Relaxed point defects in BAlBe (F-43m)

Each is one defect in a periodic cell, named by the atoms that it adds and removes. Nearby atoms may have rearranged, and its site needn't be the most stable one. Unless it was free, the lattice is the bulk crystal's, which may come from another functional.

One interstitial H atom (Al4B4Be4H), relaxed in r2SCAN with the lattice free:
13
Lattice="-0.0328 -0.0327 -5.0174 4.9846 0 -4.9847 -0.0655 -5.0501 -5.0502" pbc="T T T"
B 4.918 -2.606 -12.473
Al 3.581 -3.824 -11.238
B 4.951 -0.041 -9.988
B 2.532 -2.459 -9.874
Al 1.168 -3.824 -8.825
Be 3.684 -3.733 -8.722
Al 3.786 -1.206 -8.62
B 2.418 -0.041 -7.455
Be 0.9 -4.092 -6.522
Al 1.201 -1.378 -6.221
Be 3.717 -1.275 -6.13
H 1.823 -3.169 -5.599
Be 1.291 -1.275 -3.705
